Relaxed structures from a DFT study of these cases:
- a regular As-As bond with added F near the interface of Al2O3 on As-terminated In0.5Ga0.5As(001)
- a regular As-As bond near the interface of Al2O3 on As-terminated In0.5Ga0.5As(001)

They can include metastable forms and reference structures, such as a clean host or a free molecule. Learned potentials proposed many of the starting structures, and made any amorphous part.

A periodic cell (Al58As56FGa24H4In24O81, charge +1), relaxed in r2SCAN:
248
Lattice="11.849 0 0 0 11.7451 0 -0.5169 -0.4714 31.2563" pbc="T T T"
As 0.917 0.714 0.2
As 7.939 2.068 0.236
As 4.127 4.705 0.193
As 8.1 7.72 0.246
As 10.618 4.814 0.388
H 5.23 5.731 0.403
As 0.641 6.477 0.472
As 3.439 9.338 0.618
As 9.577 9.685 0.626
In 11.773 2.725 1.524
In 5.765 8.692 1.507
Ga 2.645 11.465 1.579
Ga 8.501 -0.007 1.715
In 5.707 2.935 1.66
Ga 2.597 5.702 1.873
Ga 8.983 5.918 1.852
In 11.669 8.587 1.856
As 4.095 1.301 3.001
As 10.059 1.369 3.092
As 7.363 4.4 3.11
As 4.16 7.173 3.161
As 7.201 10.162 3.159
As 1.407 4.071 3.251
As 1.375 10.121 3.266
As 10.115 7.274 3.506
Ga 8.667 2.809 4.561
Ga 2.786 8.64 4.626
In 11.586 11.611 4.626
In 5.643 11.657 4.62
Ga 2.839 2.719 4.66
In 11.699 5.573 4.71
In 5.679 5.698 4.677
Ga 8.57 8.741 4.697
As 1.399 1.294 6.108
As 7.306 1.343 6.08
As 9.996 4.203 6.144
As 1.458 7.127 6.1
As 7.252 7.206 6.143
As 4.119 10.125 6.116
As 9.949 10.21 6.115
As 4.14 4.198 6.175
In 11.246 8.256 7.193
Ga 2.81 11.627 7.547
Ga 8.642 -0.094 7.622
In 5.725 2.736 7.639
In 11.666 2.78 7.591
Ga 2.77 5.693 7.63
Ga 8.57 5.658 7.588
In 5.711 8.693 7.638
F 0.527 9.16 8.812
As 4.127 1.284 9.139
As 10.063 1.33 9.064
As 7.271 4.233 9.11
As 1.399 4.256 9.078
As 9.915 7.085 9.076
As 4.125 7.189 9.078
As 7.314 10.18 9.088
As 1.739 10.42 9.443
Ga 8.738 2.832 10.529
In 11.643 5.732 10.533
Ga 8.683 8.713 10.539
In 5.793 -0.111 10.641
Ga 2.788 2.829 10.558
In 5.71 5.749 10.588
In 11.632 0.007 10.685
Ga 2.95 8.618 10.712
As 7.401 1.429 12.04
As 10.1 4.232 12.046
As 1.382 7.195 12.007
As 7.325 7.235 12.015
As 10.092 10.15 12.036
As 1.427 1.457 12.083
As 4.141 4.256 12.071
As 4.294 10.09 12.118
Ga 2.822 -0.131 13.363
Ga 8.683 5.725 13.414
Ga 8.789 -0.014 13.494
Ga 2.686 5.686 13.496
In -0.166 8.669 13.53
In 5.821 2.864 13.577
In -0.164 2.854 13.664
In 5.839 8.631 13.69
As 4.171 1.276 14.817
As 1.44 10.267 14.835
As 4.027 7.122 14.943
As 9.992 7.157 14.885
As 7.469 10.299 14.938
As 7.341 4.444 15.066
As 10.141 1.355 15.159
As 1.413 4.293 15.176
Ga 2.872 8.872 16.279
In 5.651 -0.178 16.398
Ga 2.802 2.548 16.427
Ga 8.825 8.795 16.351
Ga 8.711 2.948 16.482
In 11.54 5.815 16.516
In -0.075 -0.213 16.64
In 5.531 5.73 16.599
As 0.787 7.994 17.52
As 6.606 7.985 17.509
H 8.443 0.353 17.748
As 2.143 0.6 17.785
As 7.334 1.388 17.783
As 4.583 3.528 17.765
As 4.686 9.611 17.862
As 10.676 9.48 17.959
As 9.994 4.521 18.243
H 1.124 7.709 18.969
Al 3.017 3.971 19.44
O 9.617 -0.227 19.734
O 1.413 4.682 19.742
O 6.881 5.913 19.817
Al -0.157 3.763 19.86
Al 6.926 7.863 19.908
O 0.007 1.977 19.954
Al 8.636 5.726 19.969
Al 1.583 1.077 20.079
Al 7.473 1.769 20.214
O 6.949 9.638 20.178
O 4.536 0.373 20.304
O 8.78 7.501 20.392
Al 10.413 1.066 20.494
O 9.147 2.354 20.514
Al 8.344 10.687 20.514
O 2.753 2.515 20.638
O 3.826 5.182 20.557
Al 5.642 10.845 20.63
O 6.098 2.818 20.705
Al 4.503 1.981 20.765
Al 5.48 5.767 20.873
O 7.142 0.185 20.959
Al 2.134 5.86 21.036
O 5.46 7.536 21.078
O 1.154 -0.102 21.275
O 2.639 7.537 21.399
O 11.153 3.884 21.584
O 8.746 4.975 21.596
O 0.39 6.409 21.59
Al 9.858 8.259 21.651
O -0.295 8.912 21.835
O 9.139 9.883 21.872
Al 9.345 3.342 22.011
Al 4.148 8.337 22.003
O 4.742 10.054 22.008
O 10.509 0.755 22.272
O 6.244 5.15 22.401
Al 1.087 7.87 22.384
Al 0.665 10.42 22.363
O 4.415 2.673 22.497
Al 6.182 3.351 22.458
O 1.99 4.781 22.495
O 7.799 2.565 22.628
Al 0.189 5.011 22.623
Al 2.717 3.219 22.75
Al 7.931 5.918 22.915
O 9.3 7.176 22.979
O 1.945 9.412 23.027
Al 9.747 10.861 23.212
Al 11.416 1.858 23.335
O 1.246 2.431 23.305
Al 4.802 10.989 23.573
O 5.898 0.758 23.734
O 10.104 3.015 23.669
O 4.112 7.73 23.707
O 11.423 10.745 23.811
O 8.481 0.035 24
Al 7.482 1.491 24.001
O 3.541 0.525 24.109
O 1.24 7.307 24.084
O 7.102 7.081 24.215
O 6.123 3.162 24.305
O -0.399 5.182 24.312
Al 4.643 1.95 24.424
O 8.317 4.868 24.377
O 6.145 10.019 24.361
O 9.071 9.453 24.523
O 3.23 3.309 24.612
Al 8.822 7.731 24.613
Al 2.592 8.576 24.553
Al 5.406 7.198 24.772
O 3.777 9.977 24.842
Al 9.962 4.31 24.895
O -0.036 1.413 25.017
Al 7.726 10.46 24.952
Al 6.688 4.635 25.102
Al 1.528 2.398 25.207
O 5.128 5.492 25.258
Al 0.829 6.084 25.315
Al -0.125 -0.28 25.393
Al 3.027 -0.291 25.661
O 7.908 1.67 25.796
Al 3.617 4.624 25.799
O 2.49 5.907 25.932
O 9.58 6.969 25.948
O 1.363 10.744 25.925
Al 5.329 9.857 25.981
O 0.986 3.697 26.233
O 2.462 1.308 26.276
O 4.949 1.97 26.251
O 5.339 8.099 26.307
O 2.246 8.441 26.312
O 9.866 3.463 26.44
O 10.32 0.033 26.474
Al 9.541 1.669 26.584
O 7.119 10.267 26.589
O 6.824 4.092 26.747
Al 6.565 2.328 26.752
O 0.31 6.7 26.908
O 4.42 11.115 26.873
Al 10.599 7.548 27.229
O 11.154 9.245 27.253
Al 1.146 9.555 27.328
O 3.527 3.857 27.44
Al 3.511 2.038 27.523
Al 2.164 6.986 27.463
Al 1.108 3.655 27.971
Al 5.221 7.621 28.038
Al 10.631 10.818 27.98
O 3.848 6.529 28.242
Al 9.699 3.708 28.29
Al 6.762 4.841 28.341
Al 7.695 10.021 28.252
O 9.388 1.93 28.36
O 6.907 2.025 28.421
O 6.599 6.577 28.412
O 8.401 8.465 28.371
O 0.473 11.126 28.361
O 1.859 2.132 28.611
Al 4.758 11.219 28.637
O 11.359 4.108 28.676
O 1.698 5.289 28.694
O 1.779 8.442 28.65
O 9.058 11.111 28.719
O 8.471 4.91 28.752
O 10.345 6.761 28.822
O 4.713 9.157 28.78
O 4.458 1.338 28.892
Al 3.626 4.891 28.962
O 6.553 11.177 29.008
Al 8.443 6.853 29.074
Al 8.011 0.807 29.192
O 5.43 4.098 29.217
O 2.983 11.037 29.182
Al 1.558 0.457 29.331
Al -0.069 5.744 29.307
Al 3.065 9.272 29.57
Al 5.674 2.352 29.687
H 9.484 9.413 30.454

A periodic cell (Al58As56FGa24H4In24O81, net moment 1 μB), relaxed in r2SCAN:
248
Lattice="11.849 0 0 0 11.7451 0 -0.5169 -0.4714 31.2563" pbc="T T T"
As 4.111 4.552 0.128
As 0.938 0.719 0.213
As 7.991 2.048 0.24
As 8.138 7.701 0.239
As 10.631 4.758 0.39
H 5.171 5.619 0.36
As 0.661 6.416 0.476
As 3.496 9.34 0.632
As 9.639 9.658 0.582
In 5.816 8.676 1.541
In 11.789 2.704 1.584
Ga 2.66 11.446 1.584
In 5.768 2.893 1.67
Ga 8.594 11.715 1.713
Ga 2.602 5.542 1.834
In 11.691 8.548 1.844
Ga 9.018 5.894 1.853
As 4.108 1.306 2.989
As 4.188 7.015 3.043
As 7.409 4.377 3.12
As 10.115 1.329 3.155
As 1.38 10.085 3.249
As 7.328 10.136 3.155
As 1.401 4.041 3.332
As 10.151 7.245 3.505
In 5.737 -0.052 4.529
Ga 2.756 8.453 4.457
Ga 8.705 2.791 4.601
Ga 2.883 2.693 4.714
In 5.742 5.702 4.689
In 11.644 11.56 4.717
In 11.718 5.61 4.795
Ga 8.668 8.706 4.772
As 4.454 9.715 5.591
As 7.301 1.347 6.112
As 1.564 1.168 6.196
As 4.173 4.22 6.176
As 10.068 4.16 6.19
As 1.459 7.179 6.15
As 7.328 7.176 6.19
As 10.027 10.17 6.215
Ga 8.668 -0.093 7.633
In -0.09 2.708 7.611
Ga 2.792 5.716 7.619
Ga 8.722 5.719 7.617
In 5.712 8.703 7.645
In 11.677 8.672 7.61
In 5.764 2.81 7.674
F 4.218 10.669 8.05
Ga 2.723 0.04 8.12
As 10.05 1.359 9.083
As 1.381 4.314 9.094
As 7.331 4.325 9.126
As 4.101 7.217 9.08
As 10.039 7.237 9.093
As 7.308 10.204 9.1
As 1.3 10.139 9.224
As 4.155 1.579 9.345
Ga 8.713 2.85 10.548
In 5.729 -0.092 10.62
In 11.573 -0.084 10.645
In 11.595 5.746 10.569
In 5.688 5.791 10.588
Ga 2.742 8.65 10.587
Ga 8.677 8.749 10.567
Ga 2.738 3.003 10.694
As 1.359 1.442 12.033
As 7.362 1.433 12.046
As 1.342 7.195 12.042
As 7.295 7.269 12.026
As 4.158 10.09 12.012
As 10.061 4.242 12.077
As 10.027 10.186 12.112
As 4.129 4.373 12.173
Ga 2.771 -0.113 13.325
Ga 8.642 5.75 13.426
Ga 8.731 0.023 13.53
In -0.202 8.688 13.546
In -0.188 2.833 13.647
In 5.794 2.877 13.584
Ga 2.648 5.758 13.567
In 5.735 8.685 13.616
As 4.124 1.285 14.804
As 1.414 10.291 14.848
As 9.951 7.174 14.905
As 7.387 10.309 14.926
As 3.991 7.191 14.994
As 7.309 4.46 15.083
As 10.11 1.377 15.18
As 1.371 4.293 15.181
Ga 8.766 8.819 16.342
Ga 2.832 8.919 16.334
In 5.601 -0.162 16.396
Ga 2.772 2.562 16.426
Ga 8.687 2.967 16.49
In 11.509 5.823 16.516
In -0.105 -0.195 16.644
In 5.502 5.756 16.601
As 0.739 8.012 17.537
As 6.571 8.004 17.534
H 8.41 0.351 17.73
As 2.118 0.617 17.796
As 7.308 1.395 17.774
As 4.562 3.535 17.765
As 4.672 9.647 17.915
As 10.626 9.502 17.956
As 9.981 4.522 18.257
H 1.058 7.721 18.99
Al 3.002 3.965 19.442
O 9.588 -0.224 19.744
O 1.401 4.676 19.751
O 6.875 5.901 19.825
Al -0.171 3.758 19.865
Al 6.917 7.851 19.919
O -0.006 1.971 19.971
Al 8.629 5.715 19.977
Al 1.575 1.073 20.093
Al 7.463 1.757 20.197
O 6.94 9.619 20.202
O 4.499 0.373 20.32
O 8.771 7.489 20.403
Al 10.397 1.062 20.5
O 9.133 2.348 20.522
Al 8.32 10.682 20.525
O 3.816 5.172 20.565
Al 5.603 10.825 20.591
O 2.739 2.52 20.669
O 6.098 2.814 20.706
Al 4.499 1.984 20.763
O 7.107 0.178 20.94
Al 5.473 5.752 20.879
Al 2.125 5.852 21.042
O 5.452 7.519 21.089
O 1.147 -0.109 21.287
O 2.63 7.529 21.403
O 11.142 3.877 21.591
O 8.738 4.966 21.606
O 0.381 6.401 21.597
Al 9.849 8.254 21.655
O -0.302 8.905 21.841
O 9.133 9.88 21.878
Al 9.336 3.332 22.019
Al 4.14 8.325 22.005
O 4.726 10.042 22.001
O 10.5 0.746 22.278
O 6.239 5.139 22.409
Al 1.079 7.861 22.39
Al 0.66 10.41 22.371
O 4.418 2.665 22.499
Al 6.182 3.338 22.46
O 1.982 4.772 22.501
O 7.796 2.554 22.641
Al 0.182 5.001 22.629
Al 2.71 3.202 22.724
Al 7.927 5.91 22.921
O 9.299 7.168 22.985
O 1.937 9.4 23.035
Al 9.744 10.859 23.215
Al 11.413 1.848 23.338
O 1.242 2.421 23.3
Al 4.799 10.978 23.563
O 5.894 0.745 23.74
O 10.101 3.003 23.676
O 4.106 7.716 23.709
O 11.419 10.737 23.817
O 8.476 0.026 24.005
Al 7.474 1.482 24.012
O 3.536 0.513 24.103
O 1.237 7.296 24.088
O 7.101 7.074 24.216
O 6.121 3.147 24.308
O 11.445 5.172 24.316
Al 4.638 1.939 24.424
O 8.315 4.859 24.382
O 6.141 10.005 24.355
O 9.069 9.443 24.527
O 3.227 3.295 24.605
Al 8.822 7.722 24.619
Al 2.589 8.564 24.559
Al 5.404 7.184 24.77
O 3.775 9.966 24.839
Al 9.96 4.299 24.902
Al 7.72 10.447 24.949
O -0.03 1.402 25.017
Al 6.686 4.618 25.105
Al 1.533 2.39 25.198
O 5.128 5.478 25.257
Al 0.829 6.069 25.318
Al -0.122 -0.288 25.399
Al 3.027 -0.302 25.658
O 7.902 1.656 25.808
Al 3.614 4.61 25.791
O 2.493 5.898 25.93
O 9.584 6.957 25.95
O 1.365 10.732 25.929
Al 5.325 9.845 25.977
O 0.99 3.691 26.224
O 2.463 1.298 26.27
O 4.949 1.958 26.252
O 5.335 8.086 26.303
O 2.25 8.43 26.319
O 9.866 3.449 26.446
O 10.324 0.025 26.478
Al 9.537 1.657 26.592
O 7.115 10.25 26.585
O 6.829 4.077 26.748
Al 6.561 2.314 26.769
O 0.311 6.694 26.904
O 4.42 11.105 26.869
Al 10.6 7.538 27.234
O 11.16 9.235 27.257
Al 1.152 9.544 27.337
O 3.524 3.842 27.431
Al 3.511 2.022 27.523
Al 2.163 6.97 27.469
Al 1.116 3.646 27.963
Al 5.222 7.609 28.035
Al 10.634 10.807 27.985
O 3.853 6.513 28.242
Al 7.7 10.006 28.248
Al 9.705 3.692 28.303
Al 6.775 4.84 28.335
O 9.387 1.917 28.364
O 6.903 2.014 28.438
O 6.609 6.574 28.402
O 8.421 8.452 28.352
O 0.476 11.116 28.367
O 1.859 2.118 28.601
Al 4.76 11.207 28.635
O 11.367 4.092 28.671
O 8.481 4.904 28.748
O 1.701 5.285 28.68
O 1.785 8.429 28.659
O 9.058 11.099 28.715
O 10.358 6.747 28.826
O 4.716 9.146 28.771
O 4.463 1.326 28.891
Al 3.637 4.869 28.951
O 6.555 11.16 29.003
Al 8.455 6.847 29.079
Al 8.009 0.792 29.201
O 5.442 4.098 29.201
O 2.984 11.024 29.177
Al 1.562 0.448 29.338
Al -0.063 5.724 29.318
Al 3.074 9.261 29.579
Al 5.663 2.354 29.706
H 9.576 9.338 30.411

A periodic cell (Al58As56FGa24H4In24O81, charge +1), relaxed in r2SCAN:
248
Lattice="11.849 0 0 0 11.7451 0 -0.5169 -0.4714 31.2563" pbc="T T T"
As 4.116 4.576 0.144
As 0.957 0.726 0.233
As 7.981 2.053 0.243
As 8.165 7.718 0.253
As 10.649 4.791 0.393
H 5.184 5.636 0.372
As 0.672 6.455 0.459
As 3.506 9.352 0.645
As 9.66 9.678 0.614
In 5.842 8.681 1.501
In 11.799 2.724 1.574
Ga 2.679 11.459 1.601
Ga 8.577 -0.02 1.708
In 5.761 2.91 1.662
Ga 2.603 5.583 1.822
Ga 9.04 5.916 1.862
In 11.745 8.582 1.863
As 4.108 1.321 3.023
As 4.228 7.026 3.033
As 10.112 1.338 3.131
As 7.422 4.382 3.104
As 7.315 10.127 3.169
As 1.405 4.082 3.317
As 1.443 10.107 3.31
As 10.178 7.277 3.504
In 5.787 -0.003 4.528
Ga 2.842 8.437 4.474
Ga 8.723 2.811 4.577
Ga 2.871 2.747 4.709
In 5.74 5.666 4.671
In 11.616 11.573 4.7
In 11.746 5.651 4.797
Ga 8.697 8.732 4.764
As 4.547 9.735 5.722
As 7.343 1.377 6.112
As 7.344 7.166 6.136
As 1.38 1.353 6.155
As 4.177 4.222 6.192
As 10.03 4.238 6.162
As 1.495 7.206 6.169
As 10.037 10.175 6.228
F 3.241 10.566 6.794
Ga 8.682 -0.08 7.631
In 11.644 2.827 7.644
Ga 2.794 5.715 7.628
Ga 8.702 5.733 7.631
In 11.686 8.677 7.629
In 5.771 2.798 7.668
In 5.85 8.579 7.724
Ga 2.444 0.167 8.004
As 10.04 1.359 9.104
As 1.402 4.301 9.106
As 7.316 4.32 9.131
As 4.1 7.214 9.099
As 10.047 7.224 9.098
As 7.33 10.213 9.119
As 4.162 1.392 9.211
As 1.3 10.155 9.241
Ga 8.7 2.846 10.559
Ga 2.764 2.881 10.621
In 11.608 5.73 10.586
In 5.681 5.77 10.617
Ga 2.757 8.66 10.612
Ga 8.687 8.723 10.59
In 5.745 -0.133 10.677
In 11.558 -0.088 10.676
As 1.366 1.419 12.035
As 1.347 7.194 12.039
As 7.295 7.249 12.037
As 7.354 1.431 12.056
As 10.062 4.227 12.079
As 4.117 4.291 12.122
As 4.166 10.068 12.052
As 10.02 10.168 12.124
Ga 2.769 -0.128 13.346
Ga 8.646 5.73 13.438
Ga 8.723 0.007 13.545
Ga 2.652 5.71 13.535
In 5.785 2.864 13.605
In -0.202 8.672 13.56
In -0.185 2.819 13.652
In 5.748 8.652 13.652
As 4.123 1.268 14.817
As 9.952 7.158 14.908
As 1.41 10.275 14.854
As 7.384 10.298 14.943
As 3.99 7.139 14.976
As 7.31 4.443 15.088
As 10.111 1.36 15.18
As 1.373 4.279 15.176
Ga 2.834 8.884 16.314
In 5.593 -0.176 16.42
Ga 2.768 2.548 16.433
Ga 8.765 8.801 16.351
Ga 8.688 2.95 16.501
In 11.509 5.806 16.521
In 5.502 5.734 16.613
In -0.107 -0.212 16.657
As 0.741 7.994 17.531
As 6.568 7.986 17.531
H 8.409 0.334 17.74
As 2.118 0.601 17.799
As 7.308 1.378 17.787
As 4.56 3.519 17.767
As 4.654 9.612 17.901
As 10.626 9.482 17.96
As 9.982 4.51 18.258
H 1.069 7.712 18.983
Al 3.008 3.964 19.45
O 9.601 -0.23 19.742
O 1.405 4.675 19.755
O 6.876 5.903 19.827
Al -0.164 3.754 19.87
Al 6.919 7.853 19.922
O 0.002 1.968 19.973
Al 8.63 5.716 19.979
Al 1.579 1.068 20.098
Al 7.47 1.757 20.214
O 6.942 9.627 20.192
O 4.521 0.368 20.313
O 8.773 7.491 20.404
Al 10.405 1.058 20.503
O 9.142 2.346 20.523
Al 8.333 10.679 20.525
O 3.821 5.173 20.567
Al 5.626 10.833 20.625
O 2.747 2.512 20.665
O 6.099 2.813 20.709
Al 4.505 1.977 20.769
Al 5.476 5.756 20.885
O 7.127 0.177 20.962
Al 2.13 5.852 21.048
O 5.457 7.524 21.094
O 1.157 -0.113 21.293
O 2.634 7.528 21.414
O 11.148 3.877 21.595
O 8.742 4.965 21.605
O 0.386 6.4 21.605
Al 9.856 8.251 21.658
O -0.296 8.903 21.85
O 9.138 9.876 21.88
Al 9.342 3.333 22.019
Al 4.144 8.327 22.014
O 4.735 10.044 22.014
O 10.507 0.742 22.28
O 6.244 5.14 22.413
Al 1.083 7.857 22.404
Al 0.667 10.408 22.377
O 4.421 2.66 22.504
Al 6.184 3.34 22.464
O 1.988 4.769 22.505
O 7.799 2.554 22.638
Al 0.187 4.999 22.634
Al 2.715 3.201 22.735
Al 7.932 5.91 22.922
O 9.303 7.167 22.987
O 1.941 9.398 23.047
Al 9.75 10.855 23.218
Al 11.417 1.845 23.341
O 1.247 2.418 23.307
Al 4.803 10.978 23.577
O 5.901 0.744 23.746
O 10.104 3 23.677
O 4.112 7.719 23.719
O 11.425 10.739 23.823
O 8.483 0.025 24.008
Al 7.482 1.481 24.011
O 3.542 0.513 24.113
O 1.24 7.29 24.104
O 7.107 7.072 24.223
O 6.127 3.15 24.313
O -0.399 5.169 24.323
Al 4.645 1.939 24.428
O 8.321 4.859 24.383
O 6.145 10.004 24.365
O 9.074 9.443 24.532
O 3.232 3.297 24.611
Al 8.827 7.722 24.621
Al 2.594 8.561 24.568
Al 5.411 7.188 24.778
Al 9.964 4.297 24.899
O 3.778 9.966 24.852
O -0.031 1.408 25.026
Al 7.726 10.448 24.955
Al 6.692 4.624 25.105
Al 1.536 2.393 25.204
O 5.134 5.482 25.263
Al 0.836 6.056 25.333
Al -0.117 -0.286 25.403
Al 3.029 -0.3 25.667
O 7.913 1.66 25.807
Al 3.622 4.612 25.795
O 2.504 5.902 25.943
O 1.367 10.738 25.944
O 9.59 6.962 25.955
Al 5.33 9.848 25.986
O 0.999 3.701 26.229
O 2.466 1.302 26.277
O 4.957 1.957 26.256
O 5.344 8.089 26.315
O 2.252 8.433 26.329
O 9.875 3.452 26.446
O 10.33 0.025 26.485
Al 9.548 1.659 26.59
O 7.12 10.26 26.593
Al 6.571 2.32 26.761
O 6.835 4.084 26.75
O 0.319 6.682 26.929
O 4.422 11.106 26.881
Al 10.609 7.542 27.233
O 11.167 9.237 27.265
Al 1.157 9.547 27.347
O 3.536 3.842 27.435
Al 3.52 2.023 27.523
Al 2.18 6.976 27.474
Al 1.123 3.645 27.97
Al 5.234 7.613 28.045
Al 10.639 10.809 27.99
Al 9.712 3.699 28.294
Al 6.781 4.838 28.341
O 3.864 6.518 28.253
Al 7.702 10.016 28.254
O 9.395 1.923 28.366
O 6.912 2.022 28.433
O 6.617 6.574 28.42
O 8.414 8.463 28.371
O 0.478 11.115 28.387
O 1.864 2.119 28.611
Al 4.767 11.212 28.643
O 11.373 4.103 28.672
O 1.717 5.279 28.691
O 1.793 8.431 28.67
O 9.065 11.105 28.724
O 8.488 4.905 28.756
O 10.355 6.758 28.828
O 4.726 9.148 28.788
O 4.466 1.33 28.897
Al 3.644 4.872 28.952
O 6.561 11.171 29.013
Al 8.459 6.85 29.074
Al 8.018 0.801 29.195
O 5.446 4.099 29.213
O 2.992 11.027 29.192
Al 1.57 0.45 29.343
Al -0.05 5.744 29.287
Al 3.082 9.264 29.585
Al 5.673 2.353 29.696
H 9.564 9.391 30.439

A periodic cell (Al58As56FGa24H4In24O81, charge -1), relaxed in r2SCAN:
248
Lattice="11.849 0 0 0 11.7451 0 -0.5169 -0.4714 31.2563" pbc="T T T"
As 0.929 0.743 0.211
As 7.941 2.073 0.236
As 4.126 4.682 0.18
As 8.115 7.735 0.245
As 10.645 4.821 0.389
H 5.23 5.71 0.379
As 0.668 6.491 0.499
As 3.47 9.351 0.622
As 9.601 9.694 0.622
In 11.797 2.75 1.573
In 5.786 8.717 1.563
Ga 2.645 11.462 1.597
In 5.717 2.933 1.699
Ga 8.537 -0.002 1.752
Ga 2.623 5.683 1.899
Ga 9.002 5.926 1.852
In 11.674 8.601 1.888
As 4.092 1.304 3.003
As 10.092 1.376 3.121
As 7.387 4.414 3.116
As 4.186 7.162 3.16
As 7.27 10.162 3.2
As 1.416 4.099 3.305
As 1.379 10.13 3.284
As 10.129 7.268 3.513
Ga 8.691 2.822 4.591
Ga 2.799 8.623 4.628
In 5.665 11.668 4.613
Ga 2.817 2.685 4.708
In 5.731 5.734 4.711
In 11.633 11.647 4.702
In 11.722 5.636 4.788
Ga 8.645 8.726 4.788
As 4.139 10.117 6.039
As 7.323 1.349 6.09
As 4.166 4.199 6.143
As 1.5 1.217 6.201
As 10.034 4.211 6.171
As 1.466 7.183 6.164
As 7.271 7.242 6.207
As 10.052 10.18 6.181
Ga 8.704 -0.097 7.614
In 11.717 2.739 7.575
In 5.775 2.8 7.644
Ga 2.797 5.679 7.608
Ga 8.676 5.748 7.602
In 11.654 8.646 7.609
In 5.66 8.77 7.708
Ga 2.951 11.419 7.797
F 4.32 10.227 8.994
As 10.073 1.348 9.07
As 4.15 1.413 9.14
As 1.385 4.272 9.072
As 7.346 4.291 9.111
As 4.13 7.127 9.072
As 10.049 7.188 9.092
As 1.347 10.097 9.135
As 7.407 10.174 9.096
Ga 8.713 2.8 10.539
Ga 2.797 8.635 10.525
In 5.674 11.532 10.528
In 11.632 -0.129 10.564
Ga 2.767 2.856 10.553
In 5.701 5.72 10.586
In 11.625 5.705 10.565
Ga 8.725 8.709 10.564
As 1.391 1.38 11.998
As 7.341 1.354 11.992
As 1.38 7.161 12.017
As 7.305 7.23 12.011
As 10.07 4.201 12.061
As 4.125 4.25 12.099
As 4.167 10.035 12.061
As 10.086 10.158 12.079
Ga 2.783 -0.16 13.334
Ga 8.652 5.713 13.406
Ga 8.747 -0.015 13.477
In 5.812 2.811 13.539
Ga 2.664 5.675 13.509
In -0.171 8.639 13.518
In -0.164 2.781 13.605
In 5.752 8.628 13.624
As 4.138 1.251 14.805
As 9.966 7.139 14.883
As 1.419 10.245 14.853
As 7.421 10.267 14.905
As 4.002 7.107 14.974
As 7.312 4.412 15.057
As 10.126 1.333 15.152
As 1.386 4.237 15.162
Ga 8.79 8.78 16.328
Ga 2.847 8.857 16.306
In 5.625 -0.212 16.368
Ga 2.779 2.515 16.425
Ga 8.697 2.925 16.453
In 11.522 5.782 16.486
In -0.103 -0.238 16.637
In 5.525 5.706 16.594
As 0.749 7.965 17.529
As 6.583 7.971 17.521
H 8.423 0.325 17.734
As 2.113 0.582 17.805
As 7.318 1.365 17.76
As 4.56 3.493 17.789
As 4.676 9.608 17.895
As 10.638 9.454 17.957
As 9.977 4.514 18.249
H 1.064 7.659 18.981
Al 2.995 3.971 19.44
O 9.602 -0.227 19.747
O 1.396 4.684 19.75
O 6.877 5.902 19.829
Al -0.178 3.766 19.859
Al 6.918 7.853 19.909
O -0.007 1.979 19.972
Al 8.633 5.716 19.971
Al 1.57 1.076 20.091
Al 7.469 1.756 20.178
O 6.942 9.624 20.193
O 4.513 0.386 20.317
O 8.77 7.492 20.404
Al 10.401 1.065 20.501
O 9.133 2.347 20.525
Al 8.327 10.683 20.517
O 3.814 5.183 20.558
Al 5.612 10.836 20.59
Al 4.506 2.009 20.727
O 2.73 2.526 20.676
O 6.117 2.821 20.701
O 7.118 0.182 20.938
Al 5.472 5.759 20.876
Al 2.124 5.862 21.036
O 5.453 7.526 21.086
O 1.139 -0.097 21.296
O 2.63 7.54 21.401
O 11.142 3.884 21.589
O 8.74 4.971 21.605
O 0.381 6.41 21.596
Al 9.847 8.26 21.653
O -0.305 8.913 21.843
O 9.129 9.885 21.88
Al 9.336 3.337 22.018
Al 4.143 8.336 22
O 4.729 10.053 21.998
O 10.498 0.752 22.282
O 6.239 5.146 22.407
Al 1.08 7.872 22.385
Al 0.652 10.42 22.375
O 4.423 2.68 22.482
Al 6.185 3.343 22.456
O 1.984 4.781 22.494
Al 0.184 5.007 22.624
O 7.8 2.566 22.651
Al 2.711 3.206 22.703
Al 7.926 5.916 22.917
O 9.295 7.177 22.985
O 1.934 9.413 23.032
Al 9.738 10.866 23.217
Al 11.415 1.858 23.335
O 1.241 2.437 23.294
Al 4.796 10.992 23.561
O 5.892 0.758 23.742
O 10.104 3.013 23.677
O 4.105 7.731 23.706
O 11.411 10.741 23.823
O 8.472 0.035 24.008
Al 7.472 1.493 24.016
O 3.533 0.529 24.1
O 1.238 7.308 24.081
O 7.096 7.081 24.215
O 6.117 3.161 24.307
O 11.443 5.185 24.31
Al 4.635 1.956 24.421
O 8.314 4.87 24.382
O 6.137 10.018 24.354
O 9.062 9.45 24.526
O 3.226 3.308 24.599
Al 8.816 7.729 24.619
Al 2.587 8.578 24.556
Al 5.399 7.194 24.77
O 3.771 9.981 24.836
Al 9.959 4.309 24.902
O -0.022 1.41 25.009
Al 7.716 10.456 24.951
Al 6.682 4.632 25.102
Al 1.535 2.405 25.193
O 5.122 5.49 25.255
Al 0.826 6.085 25.311
Al -0.126 -0.275 25.401
Al 3.025 -0.285 25.658
O 7.896 1.671 25.808
Al 3.607 4.621 25.793
O 2.487 5.911 25.926
O 1.363 10.747 25.925
O 9.576 6.969 25.952
Al 5.321 9.857 25.977
O 0.985 3.703 26.22
O 2.462 1.314 26.269
O 4.941 1.98 26.25
O 5.33 8.099 26.301
O 2.247 8.445 26.314
O 9.861 3.462 26.447
O 10.319 0.046 26.478
Al 9.525 1.673 26.602
O 7.11 10.259 26.585
O 6.822 4.095 26.748
Al 6.553 2.332 26.767
O 0.305 6.717 26.886
O 4.42 11.123 26.864
Al 10.596 7.549 27.236
O 11.151 9.251 27.254
Al 1.147 9.56 27.334
O 3.513 3.862 27.437
Al 3.502 2.042 27.528
Al 2.149 6.983 27.47
Al 1.109 3.668 27.961
Al 5.21 7.623 28.035
Al 10.628 10.823 27.986
O 3.841 6.529 28.237
Al 9.697 3.71 28.31
Al 6.762 4.854 28.34
Al 7.694 10.018 28.251
O 9.381 1.935 28.371
O 6.898 2.023 28.429
O 6.596 6.589 28.406
O 8.417 8.465 28.353
O 0.47 11.134 28.359
O 1.853 2.138 28.599
Al 4.752 11.223 28.633
O 11.361 4.106 28.671
O 1.686 5.305 28.683
O 1.776 8.447 28.652
O 9.049 11.117 28.711
O 8.469 4.919 28.751
O 10.353 6.758 28.828
O 4.705 9.164 28.763
O 4.456 1.343 28.89
Al 3.625 4.894 28.967
O 6.546 11.17 29.001
Al 8.449 6.865 29.094
Al 7.998 0.806 29.212
O 5.428 4.104 29.201
O 2.975 11.041 29.164
Al 1.552 0.466 29.341
Al -0.082 5.728 29.359
Al 3.063 9.279 29.577
Al 5.666 2.362 29.708
H 9.534 9.411 30.454
